Relaxed structures from a DFT study of the reaction Sb (adatom) + Si (top layer) → Sb (top layer) + Si (adatom) (an adatom's exchange into the top layer) on clean Si(001)-2×1, strained by −3.0% in its plane

They can include metastable forms and reference structures, such as a clean host or a free molecule. Learned potentials proposed many of the starting structures, and made any amorphous part.

A slab (H32SbSi112, net moment 1 μB), relaxed in r2SCAN+rVV10 with the first 64 atoms held:
145
Lattice="14.9135 0 0 0 14.9135 0 0 0 25" pbc="T T F"
H 1.864 0.753 6
H 5.593 0.753 6
H 9.321 0.753 6
H 13.049 0.753 6
H 1.864 2.975 6
H 5.593 2.975 6
H 9.321 2.975 6
H 13.049 2.975 6
H 1.864 4.482 6
H 5.593 4.482 6
H 9.321 4.482 6
H 13.049 4.482 6
H 1.864 6.704 6
H 5.593 6.704 6
H 9.321 6.704 6
H 13.049 6.704 6
H 1.864 8.21 6
H 5.593 8.21 6
H 9.321 8.21 6
H 13.049 8.21 6
H 1.864 10.432 6
H 5.593 10.432 6
H 9.321 10.432 6
H 13.049 10.432 6
H 1.864 11.938 6
H 5.593 11.938 6
H 9.321 11.938 6
H 13.049 11.938 6
H 1.864 14.16 6
H 5.593 14.16 6
H 9.321 14.16 6
H 13.049 14.16 6
Si 1.864 1.864 6.993
Si 5.593 1.864 6.993
Si 9.321 1.864 6.993
Si 13.049 1.864 6.993
Si 1.864 5.593 6.993
Si 5.593 5.593 6.993
Si 9.321 5.593 6.993
Si 13.049 5.593 6.993
Si 1.864 9.321 6.993
Si 5.593 9.321 6.993
Si 9.321 9.321 6.993
Si 13.049 9.321 6.993
Si 1.864 13.049 6.993
Si 5.593 13.049 6.993
Si 9.321 13.049 6.993
Si 13.049 13.049 6.993
Si 0 1.864 8.38
Si 3.728 1.864 8.38
Si 7.457 1.864 8.38
Si 11.185 1.864 8.38
Si 0 5.593 8.38
Si 3.728 5.593 8.38
Si 7.457 5.593 8.38
Si 11.185 5.593 8.38
Si 0 9.321 8.38
Si 3.728 9.321 8.38
Si 7.457 9.321 8.38
Si 11.185 9.321 8.38
Si 0 13.049 8.38
Si 3.728 13.049 8.38
Si 7.457 13.049 8.38
Si 11.185 13.049 8.38
Si 7.454 3.719 9.749
Si 3.747 0.001 9.767
Si 7.394 0 9.771
Si 11.207 -0.001 9.762
Si 14.866 0.005 9.781
Si 3.77 3.729 9.769
Si 11.246 3.727 9.767
Si 14.89 3.729 9.772
Si 3.743 7.457 9.76
Si 7.413 7.467 9.751
Si 11.203 7.459 9.76
Si 14.852 7.456 9.774
Si 3.782 11.183 9.777
Si 7.423 11.181 9.777
Si 11.242 11.186 9.767
Si 14.902 11.183 9.775
Si 1.858 0.017 11.091
Si 1.878 3.74 11.094
Si 9.344 3.726 11.065
Si 1.848 7.474 11.077
Si 9.301 7.459 11.061
Si 1.891 11.174 11.094
Si 9.338 11.182 11.063
Si 9.301 14.909 11.059
Si 5.63 3.694 11.195
Si 13.069 3.727 11.248
Si 5.584 7.494 11.199
Si 13.01 7.465 11.24
Si 13.073 11.189 11.24
Si 5.559 14.901 11.248
Si 13.019 14.912 11.243
Si 5.603 11.168 11.27
Si 9.321 1.858 12.423
Si 1.712 5.615 12.437
Si 9.297 5.594 12.421
Si 9.315 9.319 12.43
Si 9.317 13.047 12.425
Si 1.864 13.054 12.44
Si 1.849 1.886 12.467
Si 5.662 5.592 12.532
Si 1.879 9.312 12.472
Si 5.605 1.861 12.669
Si 13.041 1.856 12.674
Si 13.01 5.602 12.661
Si 5.559 9.299 12.715
Si 13.044 9.33 12.668
Si 5.581 13.042 12.69
Si 13.049 13.049 12.675
Si 3.684 5.585 13.727
Si 7.547 1.73 13.973
Si 0.074 1.765 13.977
Si 3.668 1.906 14.001
Si 11.091 1.988 13.978
Si 11.068 5.484 13.964
Si 0.004 5.731 14.003
Si 7.511 5.708 13.965
Si 0.07 9.196 13.974
Si 7.534 9.195 13.975
Si 11.095 9.445 13.979
Si 3.634 12.906 14.004
Si 11.095 12.937 13.974
Si 0.085 13.154 13.982
Si 7.542 13.16 13.976
Si 3.609 9.328 14.057
Si 10.19 0.004 14.721
Si 8.421 3.727 14.705
Si 10.177 7.467 14.715
Si 0.979 11.168 14.727
Si 8.442 11.175 14.721
Si 2.688 14.865 14.764
Si 0.533 3.747 15.079
Si 2.879 3.804 15.118
Si 2.741 7.386 15.074
Si 0.483 0.001 15.507
Si 10.622 3.741 15.504
Si 7.965 7.448 15.508
Si 0.411 7.467 15.543
Si 3.177 11.149 15.517
Si 10.645 11.191 15.51
Si 7.986 14.904 15.518
Sb 4.257 5.65 16.29

A slab (H32SbSi112, net moment 1 μB), relaxed in r2SCAN+rVV10 with the first 64 atoms held:
145
Lattice="14.9135 0 0 0 14.9135 0 0 0 25" pbc="T T F"
H 1.864 0.753 6
H 5.593 0.753 6
H 9.321 0.753 6
H 13.049 0.753 6
H 1.864 2.975 6
H 5.593 2.975 6
H 9.321 2.975 6
H 13.049 2.975 6
H 1.864 4.482 6
H 5.593 4.482 6
H 9.321 4.482 6
H 13.049 4.482 6
H 1.864 6.704 6
H 5.593 6.704 6
H 9.321 6.704 6
H 13.049 6.704 6
H 1.864 8.21 6
H 5.593 8.21 6
H 9.321 8.21 6
H 13.049 8.21 6
H 1.864 10.432 6
H 5.593 10.432 6
H 9.321 10.432 6
H 13.049 10.432 6
H 1.864 11.938 6
H 5.593 11.938 6
H 9.321 11.938 6
H 13.049 11.938 6
H 1.864 14.16 6
H 5.593 14.16 6
H 9.321 14.16 6
H 13.049 14.16 6
Si 1.864 1.864 6.993
Si 5.593 1.864 6.993
Si 9.321 1.864 6.993
Si 13.049 1.864 6.993
Si 1.864 5.593 6.993
Si 5.593 5.593 6.993
Si 9.321 5.593 6.993
Si 13.049 5.593 6.993
Si 1.864 9.321 6.993
Si 5.593 9.321 6.993
Si 9.321 9.321 6.993
Si 13.049 9.321 6.993
Si 1.864 13.049 6.993
Si 5.593 13.049 6.993
Si 9.321 13.049 6.993
Si 13.049 13.049 6.993
Si 0 1.864 8.38
Si 3.728 1.864 8.38
Si 7.457 1.864 8.38
Si 11.185 1.864 8.38
Si 0 5.593 8.38
Si 3.728 5.593 8.38
Si 7.457 5.593 8.38
Si 11.185 5.593 8.38
Si 0 9.321 8.38
Si 3.728 9.321 8.38
Si 7.457 9.321 8.38
Si 11.185 9.321 8.38
Si 0 13.049 8.38
Si 3.728 13.049 8.38
Si 7.457 13.049 8.38
Si 11.185 13.049 8.38
Si 3.75 0.005 9.761
Si 3.8 3.735 9.778
Si 7.441 3.734 9.774
Si 11.232 3.734 9.782
Si 14.896 3.725 9.765
Si 3.739 7.45 9.762
Si 7.387 7.444 9.76
Si 11.201 7.446 9.764
Si 14.854 7.449 9.762
Si 3.783 11.191 9.763
Si 7.422 11.201 9.753
Si 11.253 11.194 9.756
Si 14.905 11.195 9.755
Si 7.427 14.904 9.792
Si 11.209 14.907 9.776
Si 14.843 14.906 9.781
Si 9.285 7.397 11.048
Si 9.338 11.245 11.018
Si 1.844 0.004 11.061
Si 1.89 3.726 11.063
Si 9.329 3.756 11.099
Si 1.837 7.458 11.065
Si 1.886 11.185 11.065
Si 9.334 14.872 11.122
Si 5.567 0.025 11.236
Si 13.079 3.709 11.243
Si 5.556 7.442 11.234
Si 13.027 7.426 11.232
Si 5.607 11.209 11.235
Si 13.09 11.211 11.219
Si 5.636 3.758 11.27
Si 13.008 14.881 11.278
Si 9.276 9.335 12.242
Si 1.869 1.865 12.431
Si 9.335 1.864 12.414
Si 1.873 5.591 12.423
Si 1.852 9.322 12.432
Si 1.86 13.053 12.42
Si 9.332 5.601 12.529
Si 9.347 13.002 12.539
Si 5.536 9.317 12.618
Si 13.099 9.334 12.586
Si 13.052 1.845 12.683
Si 5.6 1.887 12.681
Si 5.621 5.624 12.733
Si 13.055 5.56 12.682
Si 13.016 13.01 12.742
Si 5.58 13.084 12.663
Si 11.065 9.319 13.667
Si 7.538 9.382 13.769
Si 0.092 1.738 13.983
Si 7.572 1.822 13.956
Si 11.091 1.919 13.97
Si 3.647 1.991 13.984
Si 11.127 5.414 14.023
Si 3.64 5.485 13.984
Si 0.095 5.7 13.97
Si 0.07 9.2 13.98
Si 3.631 9.444 13.978
Si 3.636 12.941 13.968
Si 0.092 13.16 13.977
Si 7.517 13.225 13.973
Si 7.551 5.734 14.136
Si 11.111 12.852 14.186
Si 2.738 0.008 14.722
Si 0.996 3.721 14.726
Si 2.724 7.465 14.723
Si 0.994 11.176 14.718
Si 8.524 3.758 14.788
Si 10.151 14.871 14.772
Si 10.652 7.481 14.959
Si 7.984 11.237 15.032
Si 8.323 7.708 15.165
Si 10.295 10.846 15.256
Si 7.945 0.066 15.495
Si 3.198 3.735 15.52
Si 0.517 7.449 15.511
Si 3.199 11.194 15.511
Si 0.537 14.905 15.518
Si 10.724 3.654 15.552
Sb 9.938 8.786 17.114

A slab (H32SbSi112, net moment 1 μB), relaxed in r2SCAN+rVV10 with the first 64 atoms held:
145
Lattice="14.9135 0 0 0 14.9135 0 0 0 25" pbc="T T F"
H 1.864 0.753 6
H 5.593 0.753 6
H 9.321 0.753 6
H 13.049 0.753 6
H 1.864 2.975 6
H 5.593 2.975 6
H 9.321 2.975 6
H 13.049 2.975 6
H 1.864 4.482 6
H 5.593 4.482 6
H 9.321 4.482 6
H 13.049 4.482 6
H 1.864 6.704 6
H 5.593 6.704 6
H 9.321 6.704 6
H 13.049 6.704 6
H 1.864 8.21 6
H 5.593 8.21 6
H 9.321 8.21 6
H 13.049 8.21 6
H 1.864 10.432 6
H 5.593 10.432 6
H 9.321 10.432 6
H 13.049 10.432 6
H 1.864 11.938 6
H 5.593 11.938 6
H 9.321 11.938 6
H 13.049 11.938 6
H 1.864 14.16 6
H 5.593 14.16 6
H 9.321 14.16 6
H 13.049 14.16 6
Si 1.864 1.864 6.993
Si 5.593 1.864 6.993
Si 9.321 1.864 6.993
Si 13.049 1.864 6.993
Si 1.864 5.593 6.993
Si 5.593 5.593 6.993
Si 9.321 5.593 6.993
Si 13.049 5.593 6.993
Si 1.864 9.321 6.993
Si 5.593 9.321 6.993
Si 9.321 9.321 6.993
Si 13.049 9.321 6.993
Si 1.864 13.049 6.993
Si 5.593 13.049 6.993
Si 9.321 13.049 6.993
Si 13.049 13.049 6.993
Si 0 1.864 8.38
Si 3.728 1.864 8.38
Si 7.457 1.864 8.38
Si 11.185 1.864 8.38
Si 0 5.593 8.38
Si 3.728 5.593 8.38
Si 7.457 5.593 8.38
Si 11.185 5.593 8.38
Si 0 9.321 8.38
Si 3.728 9.321 8.38
Si 7.457 9.321 8.38
Si 11.185 9.321 8.38
Si 0 13.049 8.38
Si 3.728 13.049 8.38
Si 7.457 13.049 8.38
Si 11.185 13.049 8.38
Si 3.79 0 9.77
Si 7.439 0 9.768
Si 11.243 0 9.773
Si 14.891 0 9.769
Si 3.749 3.727 9.763
Si 7.398 3.728 9.769
Si 11.207 3.726 9.76
Si 14.858 3.727 9.765
Si 3.793 7.457 9.772
Si 7.434 7.456 9.769
Si 11.233 7.457 9.774
Si 14.893 7.457 9.768
Si 3.749 11.186 9.764
Si 7.397 11.186 9.769
Si 11.206 11.188 9.76
Si 14.857 11.188 9.766
Si 1.885 0.001 11.063
Si 1.845 3.728 11.063
Si 9.306 3.728 11.057
Si 1.887 7.457 11.064
Si 9.334 7.454 11.079
Si 1.844 11.185 11.063
Si 9.305 11.183 11.058
Si 9.342 14.912 11.074
Si 5.622 -0.001 11.247
Si 5.563 3.727 11.242
Si 13.025 3.72 11.234
Si 13.069 7.459 11.243
Si 5.562 11.186 11.243
Si 13.024 11.197 11.235
Si 13.074 0.002 11.253
Si 5.621 7.456 11.257
Si 1.862 1.865 12.428
Si 9.313 1.869 12.429
Si 1.866 5.592 12.426
Si 9.289 5.58 12.428
Si 1.865 9.322 12.428
Si 9.285 9.328 12.425
Si 1.861 13.049 12.425
Si 9.313 13.041 12.433
Si 5.591 1.864 12.675
Si 13.044 1.869 12.682
Si 5.596 5.58 12.681
Si 13.07 5.583 12.659
Si 5.595 9.331 12.68
Si 13.068 9.334 12.659
Si 5.59 13.049 12.676
Si 13.043 13.049 12.684
Si 11.107 5.6 13.934
Si 11.101 9.328 13.93
Si 3.639 1.747 13.978
Si 11.088 1.749 13.984
Si 0.085 1.985 13.98
Si 7.538 1.982 13.985
Si 0.093 5.47 13.978
Si 7.551 5.47 13.974
Si 3.643 5.71 13.976
Si 3.643 9.204 13.978
Si 0.09 9.445 13.98
Si 7.55 9.437 13.974
Si 0.086 12.932 13.977
Si 7.536 12.928 13.989
Si 3.637 13.167 13.976
Si 11.089 13.181 13.991
Si 0.989 0.002 14.72
Si 2.736 3.73 14.722
Si 0.988 7.458 14.718
Si 2.736 11.184 14.722
Si 10.123 11.241 14.749
Si 8.445 14.912 14.718
Si 10.128 3.689 14.751
Si 8.056 7.454 15.074
Si 10.428 7.463 15.123
Si 3.191 0 15.513
Si 10.645 0.009 15.52
Si 0.533 3.728 15.519
Si 7.929 3.731 15.536
Si 3.19 7.456 15.511
Si 0.533 11.189 15.519
Si 7.926 11.177 15.536
Sb 9.207 7.45 17.384

A slab (H32SbSi112, net moment 1 μB), relaxed in r2SCAN+rVV10 with the first 64 atoms held:
145
Lattice="14.9135 0 0 0 14.9135 0 0 0 25" pbc="T T F"
H 1.864 0.753 6
H 5.593 0.753 6
H 9.321 0.753 6
H 13.049 0.753 6
H 1.864 2.975 6
H 5.593 2.975 6
H 9.321 2.975 6
H 13.049 2.975 6
H 1.864 4.482 6
H 5.593 4.482 6
H 9.321 4.482 6
H 13.049 4.482 6
H 1.864 6.704 6
H 5.593 6.704 6
H 9.321 6.704 6
H 13.049 6.704 6
H 1.864 8.21 6
H 5.593 8.21 6
H 9.321 8.21 6
H 13.049 8.21 6
H 1.864 10.432 6
H 5.593 10.432 6
H 9.321 10.432 6
H 13.049 10.432 6
H 1.864 11.938 6
H 5.593 11.938 6
H 9.321 11.938 6
H 13.049 11.938 6
H 1.864 14.16 6
H 5.593 14.16 6
H 9.321 14.16 6
H 13.049 14.16 6
Si 1.864 1.864 6.993
Si 5.593 1.864 6.993
Si 9.321 1.864 6.993
Si 13.049 1.864 6.993
Si 1.864 5.593 6.993
Si 5.593 5.593 6.993
Si 9.321 5.593 6.993
Si 13.049 5.593 6.993
Si 1.864 9.321 6.993
Si 5.593 9.321 6.993
Si 9.321 9.321 6.993
Si 13.049 9.321 6.993
Si 1.864 13.049 6.993
Si 5.593 13.049 6.993
Si 9.321 13.049 6.993
Si 13.049 13.049 6.993
Si 0 1.864 8.38
Si 3.728 1.864 8.38
Si 7.457 1.864 8.38
Si 11.185 1.864 8.38
Si 0 5.593 8.38
Si 3.728 5.593 8.38
Si 7.457 5.593 8.38
Si 11.185 5.593 8.38
Si 0 9.321 8.38
Si 3.728 9.321 8.38
Si 7.457 9.321 8.38
Si 11.185 9.321 8.38
Si 0 13.049 8.38
Si 3.728 13.049 8.38
Si 7.457 13.049 8.38
Si 11.185 13.049 8.38
Si 3.778 0.006 9.762
Si 3.771 3.734 9.775
Si 7.409 3.731 9.781
Si 11.202 3.729 9.771
Si 14.87 3.722 9.762
Si 7.419 7.448 9.757
Si 3.784 7.451 9.765
Si 11.229 7.455 9.77
Si 14.899 7.451 9.758
Si 3.738 11.19 9.756
Si 7.389 11.191 9.763
Si 11.212 11.191 9.756
Si 14.869 11.197 9.752
Si 7.46 14.909 9.786
Si 11.235 14.91 9.787
Si 14.87 14.906 9.784
Si 9.302 11.22 11.04
Si 1.876 -0.001 11.062
Si 1.858 3.729 11.06
Si 9.307 3.729 11.096
Si 9.315 7.425 11.058
Si 1.885 7.456 11.065
Si 1.841 11.189 11.066
Si 9.358 14.881 11.131
Si 5.612 0.034 11.225
Si 13.036 3.688 11.225
Si 5.609 7.45 11.241
Si 13.077 7.438 11.22
Si 5.546 11.209 11.224
Si 13.046 11.227 11.207
Si 5.589 3.762 11.276
Si 13.049 14.874 11.29
Si 9.247 9.328 12.328
Si 1.866 1.865 12.422
Si 1.89 5.59 12.427
Si 1.86 9.322 12.426
Si 1.842 13.052 12.433
Si 9.325 1.863 12.467
Si 9.309 5.601 12.471
Si 9.332 12.998 12.511
Si 13.11 5.553 12.631
Si 5.557 9.334 12.622
Si 13.117 9.349 12.566
Si 5.552 13.09 12.633
Si 13.044 1.844 12.693
Si 5.6 1.884 12.684
Si 5.64 5.626 12.739
Si 12.985 13.004 12.76
Si 11.112 9.318 13.693
Si 11.168 5.489 13.921
Si 7.501 9.531 13.869
Si 7.475 12.997 13.939
Si 11.108 1.657 14.027
Si 3.64 1.76 13.974
Si 0.094 1.973 13.974
Si 7.539 2.028 14.013
Si 0.114 5.454 13.974
Si 3.655 5.728 13.994
Si 3.639 9.218 13.966
Si 0.08 9.443 13.971
Si 0.07 12.917 13.992
Si 3.628 13.187 13.972
Si 7.608 5.582 14.082
Si 11.032 12.944 14.147
Si 8.413 0.024 14.734
Si 2.746 3.743 14.728
Si 0.979 7.456 14.706
Si 2.743 11.2 14.717
Si 0.985 14.9 14.727
Si 10.163 3.604 14.793
Si 10.648 7.479 14.957
Si 8.263 7.668 15.017
Si 10.13 10.918 15.113
Si 3.189 0.014 15.513
Si 0.541 3.716 15.521
Si 3.177 7.481 15.511
Si 0.541 11.176 15.521
Si 7.775 11.223 15.452
Si 10.604 14.822 15.532
Si 7.969 3.765 15.569
Sb 9.736 8.831 16.96

A slab (H32SbSi112, net moment 3 μB), relaxed in r2SCAN+rVV10 with the first 64 atoms held:
145
Lattice="14.9135 0 0 0 14.9135 0 0 0 25" pbc="T T F"
H 1.864 0.753 6
H 5.593 0.753 6
H 9.321 0.753 6
H 13.049 0.753 6
H 1.864 2.975 6
H 5.593 2.975 6
H 9.321 2.975 6
H 13.049 2.975 6
H 1.864 4.482 6
H 5.593 4.482 6
H 9.321 4.482 6
H 13.049 4.482 6
H 1.864 6.704 6
H 5.593 6.704 6
H 9.321 6.704 6
H 13.049 6.704 6
H 1.864 8.21 6
H 5.593 8.21 6
H 9.321 8.21 6
H 13.049 8.21 6
H 1.864 10.432 6
H 5.593 10.432 6
H 9.321 10.432 6
H 13.049 10.432 6
H 1.864 11.938 6
H 5.593 11.938 6
H 9.321 11.938 6
H 13.049 11.938 6
H 1.864 14.16 6
H 5.593 14.16 6
H 9.321 14.16 6
H 13.049 14.16 6
Si 1.864 1.864 6.993
Si 5.593 1.864 6.993
Si 9.321 1.864 6.993
Si 13.049 1.864 6.993
Si 1.864 5.593 6.993
Si 5.593 5.593 6.993
Si 9.321 5.593 6.993
Si 13.049 5.593 6.993
Si 1.864 9.321 6.993
Si 5.593 9.321 6.993
Si 9.321 9.321 6.993
Si 13.049 9.321 6.993
Si 1.864 13.049 6.993
Si 5.593 13.049 6.993
Si 9.321 13.049 6.993
Si 13.049 13.049 6.993
Si 0 1.864 8.38
Si 3.728 1.864 8.38
Si 7.457 1.864 8.38
Si 11.185 1.864 8.38
Si 0 5.593 8.38
Si 3.728 5.593 8.38
Si 7.457 5.593 8.38
Si 11.185 5.593 8.38
Si 0 9.321 8.38
Si 3.728 9.321 8.38
Si 7.457 9.321 8.38
Si 11.185 9.321 8.38
Si 0 13.049 8.38
Si 3.728 13.049 8.38
Si 7.457 13.049 8.38
Si 11.185 13.049 8.38
Si 3.748 0 9.773
Si 7.393 0 9.772
Si 11.201 0 9.769
Si 14.855 0 9.769
Si 3.796 3.732 9.784
Si 7.42 3.733 9.78
Si 11.22 3.723 9.758
Si 14.91 3.723 9.752
Si 3.771 7.457 9.766
Si 7.392 7.457 9.773
Si 11.204 7.457 9.756
Si 14.866 7.457 9.758
Si 3.795 11.182 9.783
Si 7.42 11.181 9.78
Si 11.22 11.191 9.758
Si 14.91 11.191 9.752
Si 1.862 7.457 11.042
Si 1.84 0 11.072
Si 9.294 0 11.071
Si 1.888 3.732 11.073
Si 9.326 3.733 11.076
Si 9.298 7.457 11.055
Si 1.888 11.183 11.074
Si 9.326 11.181 11.076
Si 13.023 0 11.242
Si 13.074 3.683 11.18
Si 13.032 7.456 11.212
Si 13.074 11.23 11.18
Si 5.567 0 11.261
Si 5.616 3.758 11.299
Si 5.575 7.456 11.279
Si 5.615 11.154 11.299
Si 1.868 1.867 12.437
Si 9.322 1.865 12.436
Si 1.916 5.61 12.41
Si 9.347 5.607 12.425
Si 1.915 9.304 12.41
Si 9.347 9.307 12.425
Si 1.868 13.048 12.439
Si 9.322 13.049 12.437
Si 13.035 5.538 12.564
Si 13.034 9.375 12.565
Si 5.599 1.868 12.699
Si 13.057 1.862 12.666
Si 5.599 13.045 12.699
Si 13.057 13.051 12.665
Si 5.574 5.633 12.769
Si 5.572 9.279 12.769
Si 0.056 5.601 13.831
Si 0.055 9.312 13.832
Si 11.134 5.479 13.893
Si 11.133 9.435 13.893
Si 0.085 1.74 13.984
Si 7.556 1.745 14.006
Si 3.639 1.979 13.994
Si 11.113 1.98 13.971
Si 7.604 5.681 14.016
Si 7.603 9.229 14.016
Si 3.64 12.935 13.996
Si 11.113 12.934 13.973
Si 0.084 13.173 13.985
Si 7.555 13.165 14.005
Si 3.568 5.565 14.057
Si 3.566 9.348 14.057
Si 2.728 0 14.732
Si 10.212 0 14.727
Si 1.016 3.701 14.733
Si 8.527 3.7 14.738
Si 1.014 11.211 14.733
Si 8.526 11.211 14.738
Si 11.024 7.457 15.096
Si 0.335 7.456 15.192
Si 2.817 7.456 15.256
Si 8.527 7.456 15.278
Si 0.522 0 15.521
Si 3.204 3.736 15.519
Si 10.738 3.756 15.479
Si 3.203 11.176 15.519
Si 10.737 11.158 15.48
Si 8.014 14.912 15.531
Sb 13.095 7.451 16.858

A slab (H32SbSi112, net moment 1 μB), relaxed in r2SCAN+rVV10 with the first 64 atoms held:
145
Lattice="14.9135 0 0 0 14.9135 0 0 0 25" pbc="T T F"
H 1.864 0.753 6
H 5.593 0.753 6
H 9.321 0.753 6
H 13.049 0.753 6
H 1.864 2.975 6
H 5.593 2.975 6
H 9.321 2.975 6
H 13.049 2.975 6
H 1.864 4.482 6
H 5.593 4.482 6
H 9.321 4.482 6
H 13.049 4.482 6
H 1.864 6.704 6
H 5.593 6.704 6
H 9.321 6.704 6
H 13.049 6.704 6
H 1.864 8.21 6
H 5.593 8.21 6
H 9.321 8.21 6
H 13.049 8.21 6
H 1.864 10.432 6
H 5.593 10.432 6
H 9.321 10.432 6
H 13.049 10.432 6
H 1.864 11.938 6
H 5.593 11.938 6
H 9.321 11.938 6
H 13.049 11.938 6
H 1.864 14.16 6
H 5.593 14.16 6
H 9.321 14.16 6
H 13.049 14.16 6
Si 1.864 1.864 6.993
Si 5.593 1.864 6.993
Si 9.321 1.864 6.993
Si 13.049 1.864 6.993
Si 1.864 5.593 6.993
Si 5.593 5.593 6.993
Si 9.321 5.593 6.993
Si 13.049 5.593 6.993
Si 1.864 9.321 6.993
Si 5.593 9.321 6.993
Si 9.321 9.321 6.993
Si 13.049 9.321 6.993
Si 1.864 13.049 6.993
Si 5.593 13.049 6.993
Si 9.321 13.049 6.993
Si 13.049 13.049 6.993
Si 0 1.864 8.38
Si 3.728 1.864 8.38
Si 7.457 1.864 8.38
Si 11.185 1.864 8.38
Si 0 5.593 8.38
Si 3.728 5.593 8.38
Si 7.457 5.593 8.38
Si 11.185 5.593 8.38
Si 0 9.321 8.38
Si 3.728 9.321 8.38
Si 7.457 9.321 8.38
Si 11.185 9.321 8.38
Si 0 13.049 8.38
Si 3.728 13.049 8.38
Si 7.457 13.049 8.38
Si 11.185 13.049 8.38
Si 3.786 0 9.769
Si 7.441 0 9.769
Si 11.249 0 9.772
Si 14.894 0 9.773
Si 3.732 3.723 9.752
Si 7.422 3.723 9.758
Si 11.222 3.732 9.78
Si 14.847 3.732 9.783
Si 3.775 7.457 9.758
Si 7.437 7.457 9.756
Si 11.25 7.457 9.773
Si 14.871 7.457 9.766
Si 3.731 11.191 9.752
Si 7.422 11.191 9.758
Si 11.222 11.18 9.78
Si 14.847 11.182 9.784
Si 1.865 7.456 11.044
Si 9.348 0 11.07
Si 1.841 3.731 11.073
Si 9.316 3.73 11.075
Si 9.343 7.457 11.054
Si 1.841 11.18 11.076
Si 9.316 11.177 11.077
Si 1.889 14.912 11.073
Si 5.618 0.002 11.242
Si 5.568 3.686 11.18
Si 5.609 7.459 11.212
Si 5.568 11.233 11.179
Si 13.075 -0.001 11.26
Si 13.027 3.758 11.298
Si 13.066 7.456 11.278
Si 13.026 11.154 11.298
Si 1.86 1.866 12.436
Si 9.318 1.863 12.439
Si 1.811 5.608 12.411
Si 9.296 5.606 12.42
Si 1.812 9.3 12.413
Si 9.29 9.304 12.429
Si 1.86 13.046 12.44
Si 9.32 13.047 12.434
Si 5.606 5.541 12.566
Si 5.605 9.379 12.563
Si 5.584 1.865 12.665
Si 13.043 1.867 12.699
Si 13.043 13.045 12.699
Si 5.583 13.054 12.665
Si 13.07 5.633 12.767
Si 13.067 9.279 12.768
Si 3.671 5.611 13.834
Si 3.672 9.319 13.832
Si 7.51 5.485 13.889
Si 7.503 9.438 13.898
Si 3.642 1.748 13.983
Si 11.087 1.745 14.006
Si 0.089 1.976 13.994
Si 7.526 1.984 13.976
Si 11.039 5.681 14.013
Si 11.037 9.229 14.016
Si 0.088 12.932 13.998
Si 7.53 12.939 13.967
Si 3.644 13.179 13.988
Si 11.086 13.166 14.003
Si 0.161 5.563 14.057
Si 0.158 9.343 14.057
Si 8.429 0.005 14.728
Si 2.714 3.71 14.735
Si 10.115 3.701 14.735
Si 2.711 11.219 14.733
Si 10.114 11.211 14.735
Si 1 14.911 14.732
Si 7.615 7.46 15.099
Si 3.39 7.467 15.194
Si 0.906 7.453 15.258
Si 10.115 7.453 15.276
Si 3.206 0.008 15.521
Si 0.524 3.735 15.519
Si 7.904 3.763 15.478
Si 0.523 11.173 15.52
Si 7.904 11.165 15.478
Si 10.628 14.912 15.531
Sb 5.542 7.313 16.851
